Relaxed structures from a DFT study of Cl at the coincidence interface of Ru(0001) with β-Si3N4(0001)

They can include metastable forms and reference structures, such as a clean host or a free molecule. Learned potentials proposed many of the starting structures, and made any amorphous part.

A periodic cell (ClRu95), relaxed in r2SCAN:
96
Lattice="10.8164 0 0 -5.4082 9.3673 0 0 0 12.787" pbc="T T T"
Cl 0.005 1.562 0.538
Ru 2.768 1.561 1.09
Ru 5.407 1.552 1.071
Ru 8.046 1.561 1.09
Ru 4.055 3.9 1.075
Ru 6.758 3.9 1.076
Ru -1.388 3.953 1.089
Ru 1.385 3.953 1.089
Ru -2.7 6.245 1.071
Ru -0.001 6.236 1.074
Ru 2.697 6.245 1.07
Ru 5.407 6.242 1.077
Ru -4.029 8.527 1.09
Ru 4.027 8.528 1.09
Ru -1.358 8.586 1.073
Ru 1.356 8.586 1.074
Ru 1.352 0.776 3.238
Ru 4.061 0.776 3.215
Ru 6.752 0.776 3.215
Ru 9.461 0.778 3.237
Ru -0.002 3.121 3.237
Ru 2.691 3.115 3.198
Ru 5.406 3.122 3.212
Ru 8.12 3.114 3.198
Ru -1.356 5.468 3.214
Ru 1.353 5.468 3.214
Ru 4.056 5.46 3.213
Ru 6.756 5.461 3.212
Ru -2.701 7.798 3.214
Ru -0.002 7.804 3.203
Ru 2.699 7.798 3.215
Ru 5.406 7.815 3.199
Ru -0.001 1.559 5.314
Ru 2.704 1.557 5.339
Ru 5.408 1.56 5.339
Ru 8.11 1.557 5.34
Ru -1.353 3.902 5.337
Ru 1.35 3.902 5.338
Ru 4.053 3.898 5.335
Ru 6.76 3.9 5.333
Ru -2.707 6.242 5.339
Ru -0.001 6.243 5.336
Ru 2.705 6.241 5.338
Ru 5.408 6.244 5.335
Ru -4.055 8.583 5.338
Ru -1.353 8.584 5.336
Ru 1.35 8.584 5.336
Ru 4.053 8.584 5.338
Ru 1.351 0.778 7.463
Ru 4.057 0.778 7.468
Ru 6.758 0.778 7.468
Ru 9.462 0.778 7.462
Ru -0.001 3.122 7.463
Ru 2.703 3.12 7.451
Ru 5.408 3.123 7.466
Ru 8.11 3.121 7.451
Ru -1.354 5.463 7.468
Ru 1.351 5.463 7.468
Ru 4.057 5.462 7.466
Ru 6.758 5.461 7.466
Ru -2.704 7.804 7.468
Ru -0.001 7.804 7.463
Ru 2.701 7.804 7.468
Ru 5.407 7.802 7.452
Ru -0.001 1.559 9.576
Ru 2.71 1.561 9.589
Ru 5.407 1.561 9.59
Ru 8.107 1.562 9.591
Ru -1.359 3.904 9.59
Ru 1.357 3.904 9.59
Ru 4.054 3.899 9.592
Ru 6.761 3.9 9.594
Ru -2.707 6.241 9.59
Ru -0.001 6.246 9.593
Ru 2.705 6.242 9.59
Ru 5.408 6.244 9.592
Ru -4.056 8.577 9.59
Ru -1.349 8.583 9.593
Ru 1.349 8.582 9.593
Ru 4.055 8.578 9.591
Ru 1.413 0.743 11.692
Ru 9.402 0.743 11.694
Ru 4.057 0.778 11.72
Ru 6.756 0.778 11.72
Ru 2.706 3.123 11.732
Ru 5.406 3.121 11.723
Ru 8.106 3.122 11.733
Ru -0.001 3.192 11.693
Ru -1.354 5.464 11.72
Ru 1.352 5.463 11.72
Ru 4.056 5.462 11.722
Ru 6.758 5.462 11.723
Ru -2.704 7.802 11.72
Ru -0.001 7.804 11.724
Ru 2.703 7.802 11.72
Ru 5.406 7.799 11.733

A periodic cell (ClRu96), relaxed in r2SCAN:
97
Lattice="10.8164 0 0 -5.4082 9.3673 0 0 0 12.787" pbc="T T T"
Ru 4.056 3.866 1.039
Ru 2.548 6.166 0.97
Ru 5.563 6.166 0.971
Ru -4.015 8.62 1.038
Ru 1.31 8.621 1.038
Ru 4.057 8.776 0.97
Ru -0.008 1.576 1.062
Ru 2.7 1.574 1.063
Ru 5.413 1.575 1.062
Ru 8.121 1.576 1.062
Ru -1.352 3.913 1.066
Ru 1.344 3.918 1.062
Ru 6.768 3.917 1.062
Ru -2.703 6.247 1.062
Ru 0 6.245 1.062
Ru -1.352 8.592 1.061
Cl 4.055 7.036 2.284
Ru 1.372 0.808 3.205
Ru 4.055 0.791 3.204
Ru 6.74 0.81 3.204
Ru 9.464 0.837 3.226
Ru 0.005 3.13 3.199
Ru 2.699 3.107 3.205
Ru 5.412 3.107 3.205
Ru 8.106 3.129 3.2
Ru -1.352 5.481 3.201
Ru 1.312 5.453 3.226
Ru 6.8 5.452 3.226
Ru -2.679 7.827 3.205
Ru -0.027 7.825 3.204
Ru 4.056 5.193 3.315
Ru 2.459 7.958 3.313
Ru 5.652 7.956 3.313
Ru 0.003 1.58 5.342
Ru 8.109 1.579 5.343
Ru -1.352 3.913 5.323
Ru 1.347 3.907 5.342
Ru 6.765 3.906 5.342
Ru -2.696 6.254 5.342
Ru -0.008 6.255 5.343
Ru 2.707 1.57 5.353
Ru 5.405 1.57 5.353
Ru 4.057 3.871 5.409
Ru 2.695 6.25 5.359
Ru 5.418 6.249 5.359
Ru -4.02 8.619 5.409
Ru -1.352 8.601 5.353
Ru 1.316 8.618 5.409
Ru 4.056 8.608 5.359
Ru 1.354 0.803 7.477
Ru 4.055 0.791 7.474
Ru 6.758 0.803 7.476
Ru 9.464 0.796 7.457
Ru -0.005 3.136 7.462
Ru 2.695 3.126 7.477
Ru 5.417 3.125 7.477
Ru 8.116 3.136 7.462
Ru -1.352 5.469 7.462
Ru 1.347 5.473 7.458
Ru 4.056 5.476 7.467
Ru 6.764 5.473 7.458
Ru -2.693 7.812 7.476
Ru -0.012 7.813 7.477
Ru 2.705 7.816 7.467
Ru 5.406 7.816 7.467
Ru 0.003 1.578 9.588
Ru 2.706 1.57 9.597
Ru 5.406 1.57 9.597
Ru 8.109 1.578 9.589
Ru -1.352 3.913 9.591
Ru 1.348 3.908 9.588
Ru 4.056 3.906 9.592
Ru 6.764 3.908 9.589
Ru -2.697 6.254 9.588
Ru -0.008 6.255 9.588
Ru 2.704 6.255 9.588
Ru 5.409 6.255 9.589
Ru -4.05 8.6 9.591
Ru -1.352 8.6 9.597
Ru 1.346 8.601 9.591
Ru 4.056 8.598 9.588
Ru 1.355 0.797 11.715
Ru 4.056 0.792 11.731
Ru 6.757 0.798 11.715
Ru 9.464 0.822 11.663
Ru -0.001 3.134 11.716
Ru 2.7 3.127 11.715
Ru 5.411 3.127 11.714
Ru 8.114 3.134 11.716
Ru -1.353 5.473 11.716
Ru 1.325 5.459 11.661
Ru 4.056 5.461 11.692
Ru 6.786 5.46 11.663
Ru -2.698 7.816 11.714
Ru -0.007 7.816 11.714
Ru 2.692 7.824 11.692
Ru 5.42 7.824 11.692

A periodic cell (ClRu95), relaxed in r2SCAN:
96
Lattice="10.8164 0 0 -5.4082 9.3673 0 0 0 12.787" pbc="T T T"
Cl 0.393 1.272 1.064
Ru 2.796 1.578 1.071
Ru 5.428 1.55 1.071
Ru 8.072 1.564 1.071
Ru -1.369 3.922 1.071
Ru 1.367 3.946 1.071
Ru 4.057 3.898 1.07
Ru 6.76 3.9 1.071
Ru -2.685 6.221 1.071
Ru 0.002 6.236 1.07
Ru 2.703 6.242 1.071
Ru 5.411 6.241 1.071
Ru -4.021 8.492 1.071
Ru -1.348 8.58 1.071
Ru 1.357 8.585 1.07
Ru 4.025 8.551 1.071
Ru 1.371 0.768 3.244
Ru 4.067 0.779 3.211
Ru 6.76 0.775 3.209
Ru 9.438 0.784 3.246
Ru -0.015 3.138 3.243
Ru 2.693 3.126 3.204
Ru 5.407 3.119 3.207
Ru 8.122 3.115 3.192
Ru -1.349 5.462 3.208
Ru 1.355 5.467 3.212
Ru 4.061 5.459 3.206
Ru 6.76 5.462 3.208
Ru -2.699 7.79 3.211
Ru -0.001 7.804 3.205
Ru 2.702 7.799 3.212
Ru 5.399 7.807 3.207
Ru -0.001 1.56 5.328
Ru 2.71 1.559 5.338
Ru 5.412 1.558 5.338
Ru 8.11 1.558 5.334
Ru -1.353 3.902 5.333
Ru 1.357 3.902 5.34
Ru 4.055 3.899 5.336
Ru 6.763 3.899 5.331
Ru -2.701 6.239 5.339
Ru 0.002 6.242 5.333
Ru 2.708 6.24 5.338
Ru 5.409 6.243 5.337
Ru -4.053 8.578 5.339
Ru -1.349 8.582 5.335
Ru 1.353 8.582 5.334
Ru 4.058 8.58 5.34
Ru 1.353 0.778 7.465
Ru 4.061 0.777 7.464
Ru 6.759 0.778 7.464
Ru 9.464 0.78 7.464
Ru -0.001 3.12 7.463
Ru 2.704 3.119 7.464
Ru 5.411 3.122 7.464
Ru 8.113 3.119 7.464
Ru -1.352 5.462 7.464
Ru 1.354 5.464 7.464
Ru 4.06 5.46 7.464
Ru 6.761 5.459 7.464
Ru -2.701 7.801 7.464
Ru 0.001 7.804 7.464
Ru 2.703 7.803 7.464
Ru 5.408 7.803 7.464
Ru -0.001 1.56 9.599
Ru 2.711 1.559 9.589
Ru 5.411 1.558 9.59
Ru 8.111 1.558 9.595
Ru -1.352 3.902 9.595
Ru 1.357 3.902 9.589
Ru 4.055 3.899 9.592
Ru 6.764 3.898 9.598
Ru -2.701 6.239 9.59
Ru 0.001 6.242 9.595
Ru 2.709 6.24 9.59
Ru 5.41 6.243 9.591
Ru -4.053 8.578 9.589
Ru -1.348 8.582 9.593
Ru 1.354 8.582 9.595
Ru 4.058 8.579 9.588
Ru 1.372 0.768 11.684
Ru 4.067 0.779 11.717
Ru 6.76 0.775 11.719
Ru 9.439 0.783 11.683
Ru -0.015 3.139 11.685
Ru 2.694 3.126 11.723
Ru 5.407 3.119 11.721
Ru 8.122 3.115 11.736
Ru -1.349 5.462 11.72
Ru 1.355 5.467 11.716
Ru 4.061 5.459 11.722
Ru 6.76 5.462 11.721
Ru -2.699 7.79 11.717
Ru 0 7.804 11.723
Ru 2.702 7.799 11.716
Ru 5.398 7.806 11.721

A periodic cell (ClN96Ru150Si72), relaxed in r2SCAN with the first 67 atoms held:
319
Lattice="13.5215 0 0 -6.7608 11.71 0 0 0 24.551" pbc="T T T"
Ru 2.24 0.791 0.638
Ru 4.955 5.45 0.638
Ru -3.128 5.488 0.618
Ru -0.438 5.472 0.638
Ru 6.314 7.772 0.618
Ru -3.189 10.163 0.618
Ru 4.944 0.763 0.735
Ru -0.457 0.888 0.662
Ru -1.814 3.144 0.735
Ru 6.22 3.066 0.662
Ru 9.002 3.11 0.68
Ru 7.588 5.405 0.707
Ru -1.715 7.775 0.707
Ru 0.995 7.759 0.662
Ru 3.627 7.806 0.735
Ru -0.434 10.147 0.68
Ru -5.877 10.243 0.707
Ru 4.95 10.166 0.68
Ru 7.614 0.785 0.839
Ru 10.392 0.82 0.839
Ru 3.578 3.05 0.823
Ru 0.849 3.183 0.823
Ru 2.329 5.48 0.823
Ru -4.508 7.808 0.788
Ru 2.273 10.108 0.839
N 11.282 1.07 21.818
N 2.063 1.39 21.819
N 6.953 1.432 21.818
N 4.525 4.998 21.819
N 0.169 5.326 21.819
N 8.827 5.316 21.804
N -2.257 8.893 21.804
N 2.044 9.211 21.818
N 6.948 9.215 21.804
Si 9.543 3.704 21.879
Si -1.563 5.524 21.944
Si 5.563 6.399 21.944
Si 5.194 9.401 21.879
Si -1.219 10.318 21.879
Si -4.003 11.5 21.944
N 4.497 0.027 22.009
Si 5.221 1.648 21.953
Si -1.186 2.462 21.953
N -2.228 3.9 22.009
Si 2.723 7.603 21.953
N 4.488 7.787 22.009
N 9.013 0.001 23.216
Si 10.805 0.17 23.215
Si 7.971 1.469 23.215
N 8.974 2.833 23.203
N 2.252 3.904 23.213
Si 8.375 6.158 23.232
N -4.508 7.808 23.184
Si -2.761 8.08 23.232
Si 7.904 9.185 23.232
Si 1.502 10.075 23.215
N -0.181 10.261 23.203
N 4.724 10.329 23.203
Si 1.597 2.174 23.281
Si 4.079 4.202 23.281
Si 1.082 5.337 23.281
N -0.166 2.264 23.372
N 4.882 2.631 23.372
N -2.109 6.414 23.38
N 6.606 6.427 23.38
N 2.041 6.818 23.372
N -4.501 10.583 23.38
Ru 10.341 3.916 2.739
Ru 4.985 8.597 2.736
Ru -1.805 10.896 2.736
Ru 0.914 1.536 2.779
Ru 3.593 1.503 2.803
Ru 6.287 1.563 2.785
Ru 11.736 1.572 2.786
Ru -0.492 3.934 2.807
Ru 2.253 3.901 2.819
Ru 4.965 3.92 2.784
Ru 7.649 3.886 2.76
Ru -1.825 6.23 2.842
Ru 0.878 6.239 2.78
Ru 9.009 6.196 2.757
Ru 3.654 6.259 2.809
Ru 6.311 6.264 2.839
Ru -3.117 8.602 2.757
Ru -0.432 8.581 2.764
Ru 2.259 8.561 2.786
Ru 7.624 8.607 2.758
Ru -4.489 10.91 2.844
Ru 6.301 10.94 2.765
Ru 8.995 1.576 2.86
Ru 0.893 10.895 2.86
Ru 3.634 10.932 2.861
Ru 2.247 0.766 4.909
Ru 4.956 0.758 4.936
Ru 7.642 0.763 4.923
Ru 10.372 0.779 4.928
Ru 13.067 0.769 4.925
Ru 0.886 3.104 4.926
Ru 3.612 3.104 4.927
Ru 6.306 3.108 4.918
Ru 9.017 3.131 4.917
Ru 11.708 3.11 4.929
Ru 7.662 5.446 4.907
Ru 10.353 5.444 4.913
Ru -0.456 5.457 4.912
Ru 2.252 5.467 4.932
Ru 4.958 5.452 4.91
Ru -1.804 7.804 4.904
Ru 0.901 7.794 4.928
Ru 3.607 7.804 4.936
Ru 6.303 7.807 4.923
Ru 9.01 7.794 4.904
Ru -3.148 10.131 4.922
Ru -0.474 10.127 4.92
Ru 2.26 10.123 4.929
Ru 4.973 10.121 4.925
Ru 7.648 10.136 4.907
Ru 2.253 3.887 7.049
Ru 7.67 3.881 7.049
Ru 9.017 6.242 7.049
Ru -3.175 8.562 7.047
Ru 0.895 1.549 7.096
Ru 9.021 1.53 7.063
Ru 11.737 1.528 7.085
Ru 3.603 1.562 7.083
Ru 6.308 1.55 7.068
Ru -0.438 3.873 7.091
Ru 4.943 3.884 7.094
Ru 10.379 3.871 7.063
Ru -1.808 6.234 7.08
Ru 0.905 6.228 7.091
Ru 3.589 6.22 7.103
Ru 6.313 6.224 7.071
Ru -0.458 8.576 7.065
Ru 2.235 8.559 7.092
Ru 4.944 8.569 7.077
Ru 7.671 8.552 7.057
Ru -4.519 10.909 7.082
Ru -1.802 10.922 7.071
Ru 0.894 10.907 7.078
Ru 3.605 10.901 7.087
Ru 6.301 10.905 7.072
Ru 7.713 5.434 9.137
Ru -3.167 10.106 9.148
Ru 10.376 0.739 9.209
Ru 13.084 0.724 9.25
Ru 2.243 0.783 9.16
Ru 4.945 0.824 9.197
Ru 7.66 0.761 9.185
Ru -1.748 3.061 9.209
Ru 6.307 3.113 9.177
Ru 9.046 3.072 9.158
Ru -0.436 5.436 9.16
Ru 4.928 5.423 9.178
Ru 10.335 5.437 9.153
Ru -1.836 7.842 9.153
Ru 0.852 7.785 9.244
Ru 3.537 7.755 9.216
Ru 6.319 7.781 9.165
Ru 9.004 7.771 9.247
Ru -0.452 10.131 9.206
Ru 2.233 10.118 9.215
Ru 4.945 10.127 9.216
Ru 7.617 10.075 9.16
Ru 0.901 3.072 9.264
Ru 3.64 3.13 9.278
Ru 2.22 5.466 9.267
Ru 6.375 6.244 11.128
Ru -1.852 6.253 11.102
Ru -4.524 10.871 11.113
Ru 9.027 1.474 11.217
Ru 6.405 1.567 11.239
Ru 7.706 3.88 11.177
Ru 10.462 3.871 11.229
Ru 4.895 8.451 11.223
Ru -1.893 11.006 11.207
Ru 11.707 1.398 11.292
Ru 2.255 3.889 11.264
Ru 0.808 6.203 11.348
Ru -0.565 8.548 11.328
Ru -3.126 8.615 11.31
Ru 2.122 8.623 11.285
Ru 7.593 8.57 11.327
Ru 6.378 10.838 11.341
Ru 3.54 10.898 11.272
Ru 0.922 10.964 11.26
Ru 0.958 1.496 11.359
Ru 3.551 1.626 11.375
Ru -0.356 3.877 11.365
Ru 9.021 6.149 11.362
Ru 3.507 6.153 11.412
Ru 4.99 3.981 11.51
N 2.097 1.414 13.219
N 4.356 5.204 13.239
N 0.172 5.329 13.222
N -2.125 8.774 13.217
N 7.012 9.405 13.229
N 6.817 1.217 13.299
N 11.334 1.223 13.326
Si 5.107 1.52 13.328
Si -1.181 2.607 13.33
Si 9.441 3.874 13.347
Cl 6.708 3.953 13.266
Si -1.559 5.626 13.292
Si 5.638 6.475 13.305
Si 2.882 7.582 13.342
N 2.167 9.148 13.314
Si 5.3 9.591 13.309
Si -1.137 10.18 13.31
Si -4.063 11.472 13.28
N -2.27 11.552 13.35
N 11.212 3.994 13.35
N 8.999 5.526 13.356
N 4.639 7.95 13.366
N 2.242 3.928 14.534
N 9.034 0.023 14.557
Si 10.779 0.286 14.637
Si 7.937 1.403 14.598
Si 1.576 2.314 14.628
Si 3.961 4.159 14.615
Si 1.205 5.337 14.625
N -4.478 7.918 14.644
Si 1.609 10.09 14.628
N -0.164 2.53 14.734
N 4.639 2.5 14.706
N 8.975 2.868 14.679
Si 8.347 6.321 14.695
N 2.265 6.74 14.735
Si -2.725 8.014 14.652
Si 7.995 9.309 14.659
N -0.148 10.23 14.713
N 4.756 10.401 14.719
N -2 6.439 14.757
N 6.595 6.496 14.759
N -4.526 10.711 14.754
N 4.533 0.029 16.109
N 11.276 1.088 16.124
N 2.035 1.461 16.108
N 6.986 1.47 16.089
Si 5.228 1.653 16.129
Si -1.198 2.503 16.148
Si 9.505 3.745 16.117
N -2.248 3.927 16.112
N 4.535 4.963 16.087
N 0.238 5.361 16.105
N 8.789 5.368 16.121
Si 5.558 6.422 16.145
N 4.504 7.844 16.118
N -2.227 8.878 16.107
N 2.052 9.259 16.118
N 6.983 9.294 16.105
Si 5.227 9.466 16.125
Si -1.187 10.3 16.124
Si -1.52 5.541 16.15
Si 2.749 7.643 16.152
Si -3.991 11.565 16.152
N 9.018 0.027 17.529
Si 10.774 0.219 17.542
Si 7.972 1.453 17.526
Si 1.547 2.313 17.545
N 9.001 2.892 17.548
N 2.267 3.927 17.524
Si 4.025 4.115 17.533
Si 1.22 5.35 17.542
N -4.504 7.832 17.539
Si -2.745 8.018 17.535
Si 7.979 9.263 17.535
Si 1.551 10.117 17.543
N -0.212 2.484 17.587
N 4.752 2.506 17.575
Si 8.3 6.215 17.553
N -2.008 6.406 17.585
N 6.537 6.387 17.59
N 2.245 6.788 17.585
N -0.209 10.29 17.562
N 4.741 10.316 17.562
N -4.508 10.701 17.579
N 4.51 0.019 19.029
N 11.29 1.052 18.987
N 2.023 1.439 18.986
N 6.986 1.468 18.972
Si 5.226 1.636 19.02
Si -1.204 2.491 19.03
Si 9.516 3.729 18.991
N -2.248 3.919 19.03
N 4.526 4.954 18.984
N 8.778 5.338 18.981
N 0.227 5.361 18.983
Si -1.534 5.535 19.023
Si 5.549 6.395 19.028
Si 2.75 7.631 19.03
N 4.508 7.82 19.034
N -2.234 8.859 18.975
N 2.018 9.24 18.983
N 6.985 9.274 18.97
Si 5.222 9.438 18.991
Si -1.208 10.302 18.993
Si -4.006 11.538 19.026
N 9.014 0.008 20.439
Si 10.777 0.188 20.407
Si 7.976 1.444 20.404
Si 1.541 2.294 20.422
N 9.02 2.872 20.417
N 2.255 3.911 20.443
Si 4.013 4.1 20.415
Si 1.21 5.338 20.419
Si 8.297 6.204 20.406
N -4.507 7.815 20.423
Si -2.752 8 20.397
Si 7.977 9.243 20.398
Si 1.53 10.101 20.411
N -0.229 10.29 20.424
N 4.733 10.282 20.424
N -0.214 2.47 20.474
N 4.739 2.493 20.469
N -2.028 6.389 20.469
N 6.541 6.383 20.471
N 2.241 6.77 20.47
N -4.51 10.674 20.465

A periodic cell (ClN96Ru149Si72), relaxed in r2SCAN with the first 67 atoms held:
318
Lattice="13.5215 0 0 -6.7608 11.71 0 0 0 24.551" pbc="T T T"
Ru 2.24 0.791 0.638
Ru 4.955 5.45 0.638
Ru -3.128 5.488 0.618
Ru -0.438 5.472 0.638
Ru 6.314 7.772 0.618
Ru -3.189 10.163 0.618
Ru 4.944 0.763 0.735
Ru -0.457 0.888 0.662
Ru -1.814 3.144 0.735
Ru 6.22 3.066 0.662
Ru 9.002 3.11 0.68
Ru 7.588 5.405 0.707
Ru -1.715 7.775 0.707
Ru 0.995 7.759 0.662
Ru 3.627 7.806 0.735
Ru -0.434 10.147 0.68
Ru -5.877 10.243 0.707
Ru 4.95 10.166 0.68
Ru 7.614 0.785 0.839
Ru 10.392 0.82 0.839
Ru 3.578 3.05 0.823
Ru 0.849 3.183 0.823
Ru 2.329 5.48 0.823
Ru -4.508 7.808 0.788
Ru 2.273 10.108 0.839
N 11.282 1.07 21.818
N 2.063 1.39 21.819
N 6.953 1.432 21.818
N 4.525 4.998 21.819
N 0.169 5.326 21.819
N 8.827 5.316 21.804
N -2.257 8.893 21.804
N 2.044 9.211 21.818
N 6.948 9.215 21.804
Si 9.543 3.704 21.879
Si -1.563 5.524 21.944
Si 5.563 6.399 21.944
Si 5.194 9.401 21.879
Si -1.219 10.318 21.879
Si -4.003 11.5 21.944
N 4.497 0.027 22.009
Si 5.221 1.648 21.953
Si -1.186 2.462 21.953
N -2.228 3.9 22.009
Si 2.723 7.603 21.953
N 4.488 7.787 22.009
N 9.013 0.001 23.216
Si 10.805 0.17 23.215
Si 7.971 1.469 23.215
N 8.974 2.833 23.203
N 2.252 3.904 23.213
Si 8.375 6.158 23.232
N -4.508 7.808 23.184
Si -2.761 8.08 23.232
Si 7.904 9.185 23.232
Si 1.502 10.075 23.215
N -0.181 10.261 23.203
N 4.724 10.329 23.203
Si 1.597 2.174 23.281
Si 4.079 4.202 23.281
Si 1.082 5.337 23.281
N -0.166 2.264 23.372
N 4.882 2.631 23.372
N -2.109 6.414 23.38
N 6.606 6.427 23.38
N 2.041 6.818 23.372
N -4.501 10.583 23.38
Ru 10.342 3.922 2.738
Ru 4.985 8.602 2.738
Ru -1.804 10.902 2.738
Ru 0.917 1.539 2.774
Ru 3.594 1.507 2.804
Ru 6.29 1.571 2.786
Ru 11.736 1.579 2.786
Ru -0.494 3.944 2.803
Ru 2.254 3.905 2.825
Ru 4.971 3.929 2.775
Ru 7.65 3.891 2.764
Ru -1.823 6.234 2.846
Ru 0.875 6.247 2.775
Ru 9.013 6.204 2.758
Ru 3.662 6.264 2.805
Ru 6.311 6.269 2.845
Ru -3.116 8.609 2.758
Ru -0.43 8.588 2.765
Ru 2.259 8.567 2.785
Ru 7.627 8.613 2.757
Ru -4.487 10.92 2.846
Ru 6.302 10.948 2.764
Ru 8.995 1.583 2.862
Ru 0.895 10.903 2.862
Ru 3.634 10.94 2.861
Ru 2.248 0.78 4.926
Ru 4.962 0.772 4.933
Ru 7.65 0.779 4.931
Ru 10.369 0.794 4.93
Ru 13.065 0.779 4.927
Ru 0.887 3.114 4.922
Ru 3.62 3.119 4.923
Ru 6.315 3.121 4.926
Ru 9.019 3.144 4.921
Ru 11.709 3.123 4.934
Ru -0.451 5.471 4.926
Ru 2.251 5.481 4.923
Ru 4.964 5.462 4.927
Ru 7.667 5.459 4.909
Ru 10.357 5.456 4.925
Ru -4.508 7.808 4.906
Ru -1.801 7.816 4.906
Ru 0.899 7.813 4.925
Ru 3.61 7.817 4.933
Ru 6.304 7.819 4.923
Ru -3.144 10.147 4.923
Ru -0.47 10.144 4.921
Ru 2.261 10.14 4.931
Ru 4.973 10.134 4.92
Ru 7.652 10.149 4.908
Ru 9.025 6.266 7.048
Ru -3.172 8.588 7.047
Ru 7.675 8.574 7.047
Ru 11.736 1.55 7.09
Ru 0.901 1.556 7.082
Ru 3.61 1.578 7.085
Ru 6.318 1.582 7.09
Ru 9.025 1.566 7.09
Ru -0.439 3.897 7.087
Ru 2.255 3.906 7.063
Ru 4.966 3.906 7.08
Ru 7.683 3.901 7.067
Ru 10.382 3.89 7.068
Ru 3.593 6.244 7.083
Ru 6.316 6.243 7.089
Ru -1.798 6.254 7.086
Ru 0.897 6.254 7.081
Ru -0.455 8.607 7.067
Ru 2.236 8.586 7.088
Ru 4.942 8.586 7.069
Ru -4.511 10.932 7.087
Ru 0.897 10.938 7.086
Ru 3.606 10.924 7.089
Ru 6.298 10.919 7.064
Ru -1.796 10.95 7.069
Ru 13.077 0.731 9.225
Ru 2.24 0.811 9.176
Ru 7.671 0.798 9.217
Ru 10.377 0.768 9.217
Ru 4.967 0.866 9.201
Ru -1.734 3.075 9.201
Ru 0.928 3.088 9.19
Ru 9.043 3.121 9.216
Ru 3.629 3.165 9.188
Ru 6.351 3.155 9.221
Ru 4.941 5.44 9.177
Ru -0.421 5.466 9.178
Ru 2.21 5.467 9.185
Ru 7.732 5.455 9.154
Ru 10.357 5.465 9.153
Ru -4.507 7.808 9.241
Ru 0.858 7.832 9.222
Ru 3.53 7.773 9.2
Ru 6.316 7.816 9.152
Ru -1.828 7.872 9.153
Ru -3.149 10.141 9.153
Ru 2.238 10.15 9.217
Ru 4.944 10.13 9.216
Ru 7.619 10.096 9.152
Ru -0.461 10.176 9.215
Ru -1.852 6.295 11.122
Ru 6.382 6.268 11.122
Ru -4.523 10.865 11.12
Ru 10.586 3.908 11.234
Ru 4.854 8.398 11.234
Ru -1.913 11.114 11.234
Ru 11.731 1.409 11.289
Ru 9.048 1.51 11.272
Ru 6.437 1.65 11.288
Ru 7.66 4.006 11.327
Ru 9.049 6.18 11.312
Ru -0.535 8.541 11.323
Ru 7.586 8.594 11.311
Ru -3.111 8.652 11.313
Ru 2.122 8.658 11.289
Ru 3.545 10.934 11.272
Ru 6.402 10.883 11.325
Ru 0.933 10.986 11.271
Ru 0.92 1.401 11.371
Ru 3.54 1.718 11.382
Ru -0.263 3.9 11.391
Ru 5.091 3.998 11.372
Ru 3.495 6.109 11.383
Ru 0.754 6.32 11.366
Cl 2.252 3.907 11.712
N 2.086 1.386 13.239
N 4.519 5.017 13.238
N 0.155 5.306 13.237
N 8.674 5.294 13.226
N -2.163 8.771 13.228
N 7.006 9.359 13.226
N 11.311 1.218 13.318
N 6.814 1.381 13.316
Si 5.101 1.557 13.326
Si -1.201 2.615 13.324
Si 9.379 3.729 13.294
Si -1.576 5.59 13.294
Si 5.628 6.375 13.292
Si 2.863 7.542 13.327
N 2.161 9.114 13.319
Si 5.299 9.53 13.294
Si -1.159 10.161 13.295
Si -4.054 11.457 13.293
N 11.145 3.977 13.355
N 4.631 7.875 13.354
N -2.255 11.569 13.354
N 9.014 0.001 14.545
Si 10.768 0.255 14.622
Si 7.918 1.392 14.622
Si 1.572 2.297 14.646
N 2.254 3.904 14.639
Si 3.986 4.117 14.645
Si 1.202 5.297 14.645
Si 8.28 6.208 14.642
N -4.508 7.807 14.583
Si -2.757 7.972 14.643
Si 7.995 9.242 14.642
Si 1.598 10.065 14.623
N -0.177 2.52 14.728
N 4.669 2.492 14.729
N 8.933 2.834 14.695
N 2.267 6.701 14.729
N -0.16 10.224 14.696
N 4.747 10.364 14.695
N -2.049 6.392 14.751
N 6.558 6.385 14.751
N -4.511 10.645 14.751
N 4.518 0 16.111
N 11.268 1.056 16.111
N 2.02 1.422 16.114
N 6.973 1.425 16.111
Si 5.221 1.622 16.144
Si -1.207 2.475 16.143
Si 9.496 3.711 16.112
N 11.261 3.895 16.111
N 4.519 4.943 16.114
N 0.22 5.347 16.114
N 8.781 5.329 16.092
Si 2.745 7.615 16.144
N 4.501 7.817 16.111
N -2.245 8.845 16.092
N 2.04 9.231 16.111
N 6.983 9.248 16.092
Si 5.225 9.438 16.112
Si -1.201 10.273 16.112
Si -1.539 5.511 16.151
Si 5.54 6.385 16.151
Si -4.003 11.527 16.151
N 9.014 0.001 17.528
Si 10.771 0.195 17.536
Si 7.967 1.426 17.536
Si 1.539 2.288 17.549
Si 4.009 4.094 17.549
Si 1.21 5.33 17.549
Si 8.297 6.192 17.53
N -4.508 7.807 17.52
Si -2.751 7.995 17.53
Si 7.972 9.236 17.53
Si 1.542 10.092 17.537
N -0.221 2.461 17.583
N 4.74 2.483 17.583
N 8.995 2.867 17.55
N 2.253 3.904 17.552
N -2.022 6.382 17.584
N 6.536 6.367 17.583
N 2.239 6.769 17.584
N -0.22 10.262 17.551
N 4.744 10.294 17.55
N -4.516 10.674 17.583
N 4.505 0.002 19.03
N 11.286 1.036 18.98
N 2.015 1.42 18.99
N 6.981 1.451 18.98
Si 5.22 1.62 19.027
Si -1.209 2.477 19.027
Si 9.512 3.715 18.987
N -2.252 3.905 19.03
N 4.523 4.941 18.99
N 8.775 5.325 18.968
N 0.22 5.352 18.99
Si -1.54 5.521 19.026
Si 5.549 6.38 19.026
Si 2.747 7.616 19.027
N 4.506 7.805 19.03
N -2.239 8.843 18.968
N 2.013 9.226 18.98
N 6.982 9.255 18.968
Si 5.22 9.422 18.987
Si -1.212 10.286 18.987
Si -4.012 11.522 19.026
N 9.013 0.001 20.439
Si 10.776 0.181 20.407
Si 7.976 1.437 20.407
Si 1.538 2.287 20.421
N 9.017 2.867 20.419
Si 4.011 4.094 20.421
Si 1.209 5.332 20.421
Si 8.297 6.195 20.397
N -4.508 7.808 20.417
Si -2.753 7.994 20.397
Si 7.975 9.235 20.397
Si 1.528 10.094 20.407
N -0.231 10.281 20.419
N 4.732 10.274 20.419
N -0.218 2.463 20.471
N 4.736 2.486 20.471
N 2.252 3.905 20.45
N -2.032 6.383 20.469
N 6.541 6.376 20.469
N 2.24 6.764 20.471
N -4.512 10.665 20.469
